Relaxed surfaces of Ca2SnO4 (Pbam)

Miller indices refer to the conventional cell with roughly a = 5.7 Å, b = 9.7 Å, c = 3.3 Å. A slab's termination, or an adsorbate's site, needn't be the most stable one. Unless it was free, the lattice is the bulk crystal's, which may come from another functional.

A (111) slab (16 Ca, 32 O and 8 Sn atoms), relaxed in r2SCAN+rVV10:
56
Lattice="6.5933 0 0 1.611 10.0717 0 0 0 24.9655" pbc="T T F"
O 0.914 2.334 7.534
Ca 2.037 7.444 7.808
O 3.732 3.691 7.885
Ca 5.297 2.095 7.985
O 7.747 9.47 7.98
O 6.441 7.012 8.178
O 3.562 0.645 8.55
Sn 1.836 3.731 8.537
Sn 5.912 8.896 8.617
Ca 4.717 5.55 8.708
Ca 1.292 0.52 8.912
O 3.92 8.143 8.941
O 2.32 5.626 9.161
O 6.456 4.197 9.389
O 5.989 1.412 10.179
O 2.049 2.823 10.378
Ca 7.107 6.381 10.468
O 6.134 8.668 10.638
Ca 3.743 1.344 10.805
O 4.829 6.157 10.979
Sn 6.651 3.065 11.134
Sn 4.156 8.058 11.126
O 3.515 9.965 11.204
Ca 3.016 4.803 11.462
O 2.25 7.384 11.721
Ca 7.861 9.747 11.758
O 4.733 3.313 12.026
O 0.757 4.728 12.079
O 4.375 0.562 12.887
O 0.399 1.977 12.939
Ca 5.475 5.615 13.207
O 4.493 7.977 13.244
Ca 2.115 0.488 13.504
Sn 5.074 2.225 13.831
O 3.228 5.397 13.762
Sn 2.587 7.304 13.84
O 1.913 9.205 13.986
Ca 1.389 3.946 14.161
O 7.202 6.694 14.328
Ca 6.229 8.981 14.498
O 3.082 2.467 14.588
O 5.735 3.878 14.786
O 5.269 1.093 15.576
O 4.422 9.736 15.804
O 2.823 7.219 16.025
Ca 3.84 4.77 16.053
Sn 7.424 6.466 16.349
Ca 2.026 9.812 16.258
Sn 3.296 1.559 16.429
O 1.569 4.645 16.416
O 6.895 8.35 16.788
Ca 6.428 3.195 16.981
O 5.589 5.892 16.985
O 1.4 1.599 17.08
Ca 4.706 7.918 17.157
O 4.218 2.956 17.432

A (101) slab (16 Ca, 32 O and 8 Sn atoms), relaxed in r2SCAN+rVV10:
56
Lattice="6.5933 0 0 0 9.6651 0 0 0 26.4791" pbc="T T F"
O 0.906 3.116 7.891
O 3.728 4.418 7.914
Ca 4.557 6.389 8.144
Ca 5.298 2.896 8.354
Sn 1.812 4.748 8.453
O 2.345 6.706 8.582
O 6.138 0.367 9.081
O 6.449 5.518 9.057
O 3.56 1.753 9.333
Ca 0.608 7.931 9.488
Ca 1.293 1.712 9.703
Sn 4.333 0.045 9.924
O 4.836 7.76 9.99
O 2.015 4.415 10.479
O 2.345 9.121 10.514
O 5.984 3.02 10.64
Ca 2.996 6.64 10.959
Sn 0.048 4.885 11.09
Ca 3.734 3.121 11.259
O 0.739 6.757 11.531
O 4.561 0.424 11.916
O 4.733 5.364 11.876
O 1.911 1.85 12.08
Ca 5.515 7.892 12.394
Sn 2.55 9.662 12.565
Ca 6.256 1.802 12.671
O 3.242 7.803 12.977
O 0.387 4.362 13.142
O 0.643 9.195 13.337
O 4.381 2.971 13.503
Ca 1.367 6.635 13.808
Sn 5.073 4.83 13.914
Ca 2.108 3.06 14.085
O 5.712 6.683 14.4
O 2.889 0.532 14.603
O 3.062 5.256 14.563
O 0.291 1.924 14.949
Ca 3.889 7.953 15.22
Sn 0.981 0.052 15.389
Ca 4.627 1.808 15.52
O 1.639 7.852 15.839
O 5.278 4.288 15.966
O 5.608 9.248 16
O 2.787 2.927 16.49
Sn 3.29 4.877 16.555
Ca 6.33 6.545 16.776
Ca 0.421 3.098 16.991
O 4.063 6.586 17.146
O 1.174 0.686 17.422
O 1.485 5.199 17.398
O 5.278 1.873 17.897
Sn 5.811 9.58 18.026
Ca 2.325 7.728 18.125
Ca 3.066 1.556 18.335
O 0.123 7.948 18.588
O 3.895 9.251 18.565

A (010) slab (8 Ca, 16 O and 4 Sn atoms), relaxed in r2SCAN+rVV10:
28
Lattice="3.2591 0 0 0 5.7315 0 0 0 33.2546" pbc="T T F"
O 1.63 1.007 7.589
Ca 0 2.365 7.835
O 0 4.386 8.895
Sn 1.63 5.713 9.324
O 0 1.271 9.909
Ca 0 3.27 11.175
O 1.63 4.937 11.207
Ca 0 0.399 12.421
O 1.63 2.076 12.354
O 0 4.164 13.727
Sn 1.63 2.858 14.218
O 0 1.561 14.688
Ca 0 5.329 15.959
O 1.63 3.648 16.08
O 1.63 0.782 17.175
Ca 0 2.464 17.296
O 0 4.426 18.566
Sn 1.63 5.723 19.036
O 0 1.299 19.528
Ca 0 3.265 20.834
O 1.63 4.942 20.9
O 1.63 2.071 22.048
Ca 0 0.405 22.08
O 0 4.137 23.346
Sn 1.63 2.847 23.93
O 0 1.52 24.36
Ca 0 5.231 25.42
O 1.63 3.873 25.666

A (011) slab (16 Ca, 32 O and 8 Sn atoms), relaxed in r2SCAN+rVV10:
56
Lattice="5.7315 0 0 0 10.1998 0 0 0 27.0229" pbc="T T F"
O 0.726 6.978 7.459
Ca 0.481 2.106 7.645
O 4.453 3.142 8.238
O 5.119 0.131 8.396
O 1.563 4.075 8.372
Sn 0.047 8.52 8.379
Ca 5.367 5.143 8.633
O 2.013 1.296 9.055
Ca 2.373 6.351 9.067
Sn 2.91 3.066 9.541
O 4.342 7.632 9.486
O 1.344 8.516 9.924
Ca 3.263 9.895 10.062
O 3.635 4.861 10.265
Ca 0.409 0.912 10.648
O 0.739 5.861 10.606
O 4.146 2.023 11.02
O 1.557 2.972 11.345
Sn 5.691 7.567 11.316
Ca 5.31 4.142 11.731
O 4.912 9.372 11.725
O 2.052 0.202 12.109
Ca 2.444 5.391 12.185
O 4.38 6.646 12.644
Sn 2.837 1.991 12.67
O 1.262 7.54 12.95
O 3.63 3.735 13.333
Ca 3.235 8.76 13.279
O 0.764 4.796 13.69
Ca 0.369 9.971 13.744
O 4.128 0.991 14.073
O 1.514 1.885 14.379
Sn 5.702 6.54 14.353
Ca 5.31 3.139 14.838
O 4.918 8.329 14.914
Ca 2.444 4.389 15.292
O 2.046 9.359 15.298
Sn 2.825 0.963 15.707
O 4.423 5.559 15.678
O 1.281 6.508 16.003
O 3.605 2.669 16.417
Ca 3.275 7.619 16.375
O 0.769 3.67 16.758
Ca 0.398 8.836 16.961
O 4.209 0.015 17.099
O 1.476 0.899 17.537
Sn 0.044 5.465 17.482
Ca 5.239 2.179 17.956
O 4.879 7.234 17.968
Ca 2.501 3.387 18.389
Sn 2.912 0.011 18.644
O 2.253 8.399 18.627
O 4.428 4.456 18.651
O 1.587 5.389 18.785
Ca 3.346 6.425 19.378
O 3.592 1.553 19.564
